Relaxed surfaces of CsAgTe (Cmcm)

Miller indices refer to the conventional cell with roughly a = 7.4 Å, b = 9.0 Å, c = 7.4 Å. A slab's termination, or an adsorbate's site, needn't be the most stable one. Unless it was free, the lattice is the bulk crystal's, which may come from another functional.

A (102) slab (14 Ag, 14 Cs and 14 Te atoms), relaxed in r2SCAN+rVV10:
42
Lattice="9.1509 0 0 0 16.6255 0 0 0 26.0447" pbc="T T F"
Cs 1.332 2.738 8.007
Te 6.595 2.882 8.012
Cs 7.819 11.05 8.007
Te 2.555 11.194 8.012
Ag 6.835 5.427 8.645
Ag 2.316 13.74 8.645
Cs 3.234 7.741 9.59
Cs 5.916 16.053 9.59
Ag 4.743 3.621 9.748
Te 7.092 7.836 9.668
Ag 4.408 11.934 9.748
Te 2.059 16.149 9.668
Te 2.697 4.252 11.292
Te 6.454 12.565 11.292
Ag 9.042 8.294 11.38
Ag 0.109 16.607 11.38
Cs 8.023 4.148 11.587
Cs 1.128 12.461 11.587
Cs 3.47 0.765 13.022
Te 7.345 0.765 13.022
Ag 4.575 4.921 13.022
Te 1.806 9.078 13.022
Cs 5.681 9.078 13.022
Ag 4.575 13.234 13.022
Cs 1.128 5.695 14.458
Cs 8.023 14.007 14.458
Ag 0.109 1.549 14.664
Ag 9.042 9.862 14.664
Te 6.454 5.59 14.753
Te 2.697 13.903 14.753
Ag 4.408 6.221 16.297
Ag 4.743 14.534 16.297
Te 2.059 2.007 16.377
Te 7.092 10.32 16.377
Cs 5.916 2.102 16.455
Cs 3.234 10.415 16.455
Ag 2.316 4.415 17.4
Ag 6.835 12.728 17.4
Te 2.555 6.961 18.033
Cs 7.819 7.105 18.038
Te 6.595 15.274 18.033
Cs 1.332 15.418 18.038
